Relaxed structures from a DFT study of a vacancy of As next to interstitial H in GaAs (F-43m)

They can include metastable forms, forms that only their symmetry keeps from distorting, and reference structures, such as a clean host or a free molecule. Many lattices were held, and may come from another functional. Learned potentials proposed many of the starting structures, and made any amorphous part.

A supercell with the defect (107 As, 108 Ga and 1 H atoms, charge +1, net moment 1 μB), relaxed in HSE06:
216
Lattice="0 0 -17.0037 17.0042 0 0 0 -17.0043 0" pbc="T T T"
Ga 2.871 -14.189 -16.974
Ga 8.517 -14.185 -16.99
Ga 14.168 -14.169 -16.998
Ga 11.343 -11.344 -16.993
Ga 16.986 -11.308 -16.979
Ga 8.521 -8.539 -16.974
Ga 14.165 -8.498 -16.996
Ga 5.64 -5.65 -16.979
Ga 11.339 -5.671 -16.999
Ga 16.989 -5.652 -16.996
Ga 2.83 -2.828 -16.996
Ga 8.501 -2.832 -16.998
Ga 14.166 -2.83 -17.002
Ga 0.003 -0.002 -16.999
Ga 5.676 -0.007 -16.993
Ga 11.338 -0.002 -17
As 1.417 -15.588 -15.583
As 7.091 -15.593 -15.58
As 12.755 -15.589 -15.584
As 9.925 -12.758 -15.58
As 15.585 -12.753 -15.582
As 4.274 -12.746 -15.59
As 1.456 -9.913 -15.62
As 7.079 -9.942 -15.589
As 12.754 -9.919 -15.582
As 4.245 -7.125 -15.621
As 9.92 -7.085 -15.583
As 15.589 -7.086 -15.586
As 1.418 -4.253 -15.586
As 12.754 -4.252 -15.585
As 7.085 -4.249 -15.582
As 4.251 -1.418 -15.582
As 9.921 -1.418 -15.584
As 15.588 -1.418 -15.585
Ga 0.002 -14.169 -14.166
Ga 5.676 -14.17 -14.169
Ga 11.341 -14.174 -14.163
Ga 2.841 -11.343 -14.18
Ga 8.503 -11.344 -14.169
Ga 14.169 -11.336 -14.164
Ga 0.02 -8.503 -14.187
Ga 5.675 -8.509 -14.18
Ga 11.337 -8.505 -14.164
Ga 2.835 -5.688 -14.187
Ga 8.501 -5.67 -14.166
Ga 14.171 -5.67 -14.167
Ga 0.002 -2.835 -14.167
Ga 5.668 -2.833 -14.163
Ga 11.338 -2.836 -14.168
Ga 2.837 0 -14.164
Ga 8.506 -0.005 -14.162
Ga 14.172 -0.001 -14.168
As 4.254 -15.585 -12.754
As 15.588 -15.586 -12.753
As 1.42 -12.75 -12.758
As 4.253 -9.921 -12.761
As 9.918 -9.922 -12.754
As 15.596 -9.917 -12.764
As 1.421 -7.089 -12.758
As 7.082 -7.088 -12.757
As 12.753 -7.086 -12.751
As 4.249 -4.26 -12.764
As 9.918 -4.252 -12.753
As 15.587 -4.251 -12.754
As 1.418 -1.417 -12.751
As 12.754 -1.417 -12.753
As 9.921 -15.588 -12.749
As 7.088 -12.756 -12.749
As 12.754 -12.753 -12.748
As 7.085 -1.418 -12.748
Ga 5.668 -17.002 -11.335
Ga 2.835 -14.17 -11.342
Ga 8.504 -14.172 -11.332
Ga 14.172 -14.171 -11.334
Ga 0 -11.336 -11.343
Ga 5.668 -11.336 -11.342
Ga 11.334 -11.336 -11.335
Ga 2.838 -8.506 -11.344
Ga 8.502 -8.503 -11.342
Ga 14.175 -8.503 -11.34
Ga 0.001 -5.669 -11.341
Ga 5.668 -5.668 -11.342
Ga 11.336 -5.668 -11.336
Ga 2.835 -2.838 -11.341
Ga 8.503 -2.835 -11.334
Ga 14.17 -2.834 -11.336
Ga 0 0 -11.336
Ga 11.338 -0.001 -11.334
As 1.418 -15.584 -9.921
As 7.085 -15.587 -9.916
As 12.753 -15.587 -9.918
As 4.252 -12.754 -9.924
As 9.918 -12.753 -9.916
As 15.59 -12.751 -9.921
As 1.416 -9.918 -9.925
As 7.086 -9.92 -9.924
As 12.752 -9.918 -9.921
As 4.249 -7.084 -9.925
As 9.916 -7.086 -9.921
As 15.587 -7.084 -9.922
As 1.416 -4.251 -9.922
As 7.083 -4.253 -9.921
As 12.752 -4.25 -9.92
As 4.25 -1.416 -9.921
As 9.919 -1.417 -9.918
As 15.586 -1.416 -9.92
Ga 2.831 -17.002 -8.505
Ga 5.668 -14.167 -8.504
Ga 11.337 -14.171 -8.502
Ga 17.002 -14.172 -8.505
Ga 2.827 -11.343 -8.519
Ga 8.499 -11.335 -8.504
Ga 14.167 -11.338 -8.508
Ga 0 -8.502 -8.51
Ga 5.675 -8.495 -8.519
Ga 11.333 -8.499 -8.505
Ga 2.834 -5.668 -8.51
Ga 8.504 -5.666 -8.505
Ga 14.169 -5.667 -8.506
Ga -0.001 -2.833 -8.506
Ga 5.67 -2.831 -8.508
Ga 11.337 -2.833 -8.503
Ga 8.503 0 -8.502
Ga 14.169 -0.001 -8.503
As 4.255 -15.585 -7.083
As 9.918 -15.586 -7.085
As 15.586 -15.585 -7.087
As 1.419 -12.751 -7.084
As 7.084 -12.752 -7.081
As 12.753 -12.752 -7.085
As 4.25 -9.918 -7.11
As 9.917 -9.923 -7.083
As 15.58 -9.911 -7.092
As 1.411 -7.079 -7.088
As 7.083 -7.086 -7.084
As 12.749 -7.083 -7.089
As 9.917 -4.25 -7.087
As 4.243 -4.243 -7.093
As 15.585 -4.249 -7.089
As 1.415 -1.413 -7.089
As 7.084 -1.417 -7.086
As 12.752 -1.415 -7.086
Ga 2.825 -14.18 -5.672
Ga 8.504 -14.172 -5.664
Ga 14.167 -14.173 -5.671
Ga 5.655 -11.323 -5.695
Ga 11.338 -11.338 -5.667
Ga 16.981 -11.345 -5.687
Ga 2.84 -8.508 -5.707
Ga 8.511 -8.493 -5.671
Ga 14.162 -8.499 -5.672
Ga 11.336 -5.664 -5.672
Ga 16.998 -5.662 -5.669
Ga 5.677 -5.645 -5.687
Ga 2.831 -2.825 -5.672
Ga 8.505 -2.831 -5.671
Ga 14.168 -2.832 -5.67
Ga 5.67 -0.002 -5.667
Ga 11.336 0.001 -5.669
Ga 17 0 -5.672
As 7.086 -15.59 -4.251
As 12.752 -15.586 -4.251
As 9.922 -12.754 -4.251
As 1.387 -9.87 -4.265
As 12.753 -9.919 -4.252
As 4.202 -7.055 -4.265
As 15.573 -7.076 -4.26
As 1.408 -4.237 -4.26
As 12.749 -4.248 -4.253
As 4.251 -1.416 -4.252
As 9.918 -1.416 -4.251
As 15.584 -1.413 -4.253
As 1.418 -15.59 -4.247
As 4.288 -12.759 -4.238
As 15.584 -12.752 -4.248
As 7.09 -9.957 -4.238
As 9.922 -7.086 -4.247
As 7.084 -4.248 -4.248
Ga 2.604 -11.532 -3.023
Ga 5.862 -8.274 -3.022
Ga 5.697 -14.192 -2.797
Ga 11.337 -14.174 -2.83
Ga 16.99 -14.187 -2.84
Ga 8.524 -11.365 -2.797
Ga 14.163 -11.337 -2.832
Ga 11.343 -8.503 -2.83
Ga 16.969 -8.471 -2.813
Ga 8.518 -5.654 -2.84
Ga 14.163 -5.66 -2.833
Ga 2.803 -5.632 -2.813
Ga 5.669 -2.827 -2.832
Ga 11.337 -2.83 -2.835
Ga 16.997 -2.827 -2.833
Ga 2.835 -0.007 -2.831
Ga 8.506 -0.001 -2.83
Ga 14.166 -0.001 -2.835
As 4.255 -15.601 -1.412
As 9.924 -15.592 -1.415
As 15.583 -15.591 -1.408
As 1.399 -12.774 -1.36
As 7.101 -12.769 -1.393
As 12.753 -12.755 -1.415
As 9.933 -9.923 -1.412
As 15.576 -9.917 -1.415
As 1.397 -7.065 -1.424
As 7.106 -7.067 -1.36
As 12.753 -7.083 -1.416
As 4.249 -4.24 -1.415
As 9.923 -4.247 -1.408
As 15.578 -4.242 -1.42
As 1.415 -1.417 -1.416
As 7.088 -1.417 -1.415
As 12.751 -1.415 -1.415
H 4.749 -10.411 -0.978
Ga 2.871 -8.54 -0.119
Ga 5.659 -11.326 -0.036
